Relaxed crystal structures

LiBaZr2F11 (C2/m), relaxed in r2SCAN:
{"group": "C2/m", "cell": {"a": 9.281, "b": 7.245, "c": 7.782, "beta": 114.75}, "sites": [["Ba", "2a", 0, 0, 0], ["Li", "2c", 0, 0, 0.5], ["Zr", "4i", 0.4626, 0, 0.7449], ["F", "2d", 0.5, 0, 0.5], ["F", "8j", 0.9541, 0.2247, 0.6804], ["F", "4i", 0.2998, 0, 0.1273], ["F", "4i", 0.23, 0, 0.6718], ["F", "4g", 0, 0.3455, 0]]}

LiSrZr2F11 (C2/m), relaxed in r2SCAN:
{"group": "C2/m", "cell": {"a": 9.201, "b": 6.962, "c": 7.798, "beta": 115.72}, "sites": [["Sr", "2a", 0, 0, 0], ["Li", "2c", 0, 0, 0.5], ["Zr", "4i", 0.4721, 0, 0.7496], ["F", "2d", 0.5, 0, 0.5], ["F", "8j", 0.9682, 0.2125, 0.6909], ["F", "4i", 0.2848, 0, 0.1157], ["F", "4i", 0.2365, 0, 0.6621], ["F", "4g", 0, 0.3387, 0]]}

KCaZr2F11 (Immm), relaxed in r2SCAN:
{"group": "Immm", "cell": {"a": 7.818, "b": 7.565, "c": 7.755}, "sites": [["K", "2a", 0, 0, 0], ["Ca", "2c", 0, 0, 0.5], ["Zr", "4j", 0.5, 0, 0.2693], ["F", "2b", 0, 0.5, 0.5], ["F", "4g", 0, 0.3434, 0], ["F", "8l", 0, 0.2428, 0.6918], ["F", "8m", 0.2459, 0, 0.302]]}

KSrZr2F11 (Immm), relaxed in r2SCAN:
{"group": "Immm", "cell": {"a": 7.951, "b": 7.761, "c": 7.832}, "sites": [["K", "2a", 0, 0, 0], ["Sr", "2c", 0, 0, 0.5], ["Zr", "4j", 0.5, 0, 0.2692], ["F", "2b", 0, 0.5, 0.5], ["F", "4g", 0, 0.3486, 0], ["F", "8l", 0, 0.2493, 0.697], ["F", "8m", 0.2485, 0, 0.2904]]}
